Relaxed point defects in SrCaCoP2O8 (P-1)

Each is one defect in a periodic cell, named by the atoms that it adds and removes. Nearby atoms may have rearranged, and its site needn't be the most stable one. Unless it was free, the lattice is the bulk crystal's, which may come from another functional.

One interstitial O atom (Ca4Co4O33P8Sr4), relaxed in r2SCAN+U with the lattice free:
53
Lattice="4.6189 6.8133 -0.099 6.6733 -6.8049 0.0414 5.027 -16.8556 -8.545" pbc="T T T"
O 8.877 -10.425 -8.212
Co 10.61 -11.357 -8.137
Co 11.317 -18.154 -8.015
O 12.733 -12.26 -7.775
O 10.412 -14.459 -7.654
O 11.42 -21.337 -7.59
O 7.051 -12.283 -7.622
O 9.663 -17.098 -7.43
Ca 12.768 -14.625 -7.303
Ca 7.126 -14.637 -7.241
O 11.805 -10.093 -7.056
O 12.603 -16.944 -6.98
P 8.446 -17.826 -6.8
O 8.432 -10.28 -6.83
P 7.063 -11.122 -6.631
O 4.514 -12.406 -6.335
O 10.208 -12.345 -6.349
P 9.095 -7.127 -6.318
P 10.15 -13.879 -6.233
O 7.733 -7.563 -5.779
O 8.79 -14.329 -5.696
O 10.272 -7.651 -5.457
O 11.33 -14.411 -5.381
O 13.268 -11.33 -5.431
O 7.077 -11.425 -5.168
Sr 10.116 -10.349 -4.799
Sr 4.332 -10.308 -4.717
Sr 6.447 -6.572 -3.852
Sr 11.998 -6.609 -3.816
O 3 -5.479 -3.258
O 8.81 -5.468 -3.27
O 5.071 -2.355 -3.293
O 6.068 -9.18 -3.173
O 8.609 -9.388 -3.04
O 7.598 -2.463 -2.833
P 7.272 -9.804 -2.425
O 6.115 -4.464 -2.408
O 11.744 -4.512 -2.408
P 6.211 -2.929 -2.409
P 3.266 -5.821 -1.803
P 8.997 -5.79 -1.799
O 4.537 -6.72 -1.729
O 3.564 0.066 -1.653
Ca 3.498 -2.254 -1.425
Ca 9.349 -2.132 -1.292
O 6.659 0.267 -1.252
O 7.745 -6.517 -1.245
O 5.119 4.36 -1.119
O 5.848 -2.437 -0.979
O 3.592 -4.578 -0.923
O 9.308 -4.551 -0.907
Co 5.94 -5.51 -0.699
Co 4.899 1.31 -0.683

One O vacancy (Ca8Co8O63P16Sr8), relaxed in r2SCAN+U:
103
Lattice="-3.7611 3.4662 -8.5808 11.2132 -0.0544 0.0351 9.5644 -10.2281 -8.5862" pbc="T T T"
O 16.043 -7.073 -16.033
O 10.437 -7.018 -16.032
O 7.94 -6.814 -15.592
O 13.549 -6.816 -15.576
O 3.986 -3.978 -14.351
O 9.581 -4.245 -14.186
O 9.405 -8.037 -13.953
O 6.501 -3.913 -14.006
O 15.009 -8.06 -13.943
O 12.106 -4.277 -13.91
Sr 11.718 -6.977 -13.377
Sr 17.326 -7.02 -13.377
Sr 2.621 -3.173 -12.361
Sr 8.215 -3.175 -12.33
O 7.831 -5.861 -11.813
O 13.44 -5.898 -11.803
O 4.922 -2.089 -11.753
O 10.562 -2.105 -11.775
O 10.36 -5.934 -11.492
O 15.966 -5.945 -11.513
P 9.008 -6.401 -10.957
P 14.623 -6.418 -10.953
P 2.362 0.459 -10.952
O 8.959 -7.934 -10.882
O 2.33 -1.072 -10.871
P 7.968 0.418 -10.928
O 14.587 -7.948 -10.844
O 7.919 -1.112 -10.837
P 11.792 -9.285 -10.303
P 17.377 -9.297 -10.29
P 10.743 -2.458 -10.31
P 5.124 -2.406 -10.281
O 11.994 -3.391 -10.148
O 6.365 -3.346 -10.1
Ca 6.379 -5.653 -9.963
Ca 11.99 -5.686 -9.925
Ca -0.263 1.17 -9.937
Ca 5.349 1.171 -9.907
O 9.49 -3.168 -9.743
O 3.871 -3.126 -9.686
O 8.745 -5.83 -9.533
O 14.376 -5.826 -9.537
O 2.096 1.028 -9.531
O 7.71 0.992 -9.508
O 12.11 -8.035 -9.441
O 17.683 -8.038 -9.439
O 5.424 -1.151 -9.428
O 11.069 -1.222 -9.417
Co 8.773 -8.967 -9.148
Co 14.37 -8.981 -9.111
Co 7.772 -2.182 -9.114
Co 2.087 -2.101 -9.141
Co 14.915 -4.663 -8.011
Co 2.64 2.188 -8.013
Co 8.255 2.155 -8
Co 9.225 -4.946 -7.805
O 11.605 -5.665 -7.667
O 5.959 -5.597 -7.712
O -0.68 1.224 -7.687
O 4.887 1.215 -7.673
O 9.404 -7.912 -7.631
O 14.916 -7.825 -7.588
O 2.651 -0.961 -7.606
O 8.245 -1.013 -7.576
O 7.603 -3.709 -7.432
O 13.091 -3.642 -7.446
Ca 11.712 -7.973 -7.177
Ca 17.296 -7.979 -7.186
Ca 10.609 -1.206 -7.183
Ca 5.011 -1.103 -7.188
O 10.56 -3.554 -6.955
O 5.085 -3.403 -7.014
P 6.308 -4.362 -6.845
P 11.88 -4.397 -6.817
P -0.371 2.486 -6.84
P 5.226 2.47 -6.827
P 9.091 -6.969 -6.388
O 14.7 -5.697 -6.288
O 8.042 1.115 -6.267
O 2.417 1.155 -6.283
P 14.674 -7.231 -6.172
P 2.379 -0.377 -6.192
P 7.993 -0.415 -6.163
O 1.028 -0.855 -5.66
O 6.646 -0.879 -5.614
O 6.543 -4.666 -5.377
O 12.127 -4.672 -5.348
O 3.555 -0.901 -5.331
O 9.174 -0.946 -5.31
Sr 14.435 -3.618 -4.775
Sr 8.811 -3.534 -4.739
Sr -0.308 0.215 -3.771
Sr 5.264 0.192 -3.743
O 4.948 -2.477 -3.227
O 10.549 -2.511 -3.197
O 7.6 1.237 -3.175
O 2.023 1.262 -3.187
O 13.076 -2.576 -2.889
O 7.474 -2.522 -2.899
O 3.477 0.011 -1.548
O 9.063 0.002 -1.532
O 0.974 0.223 -1.131
O 6.565 0.213 -1.098
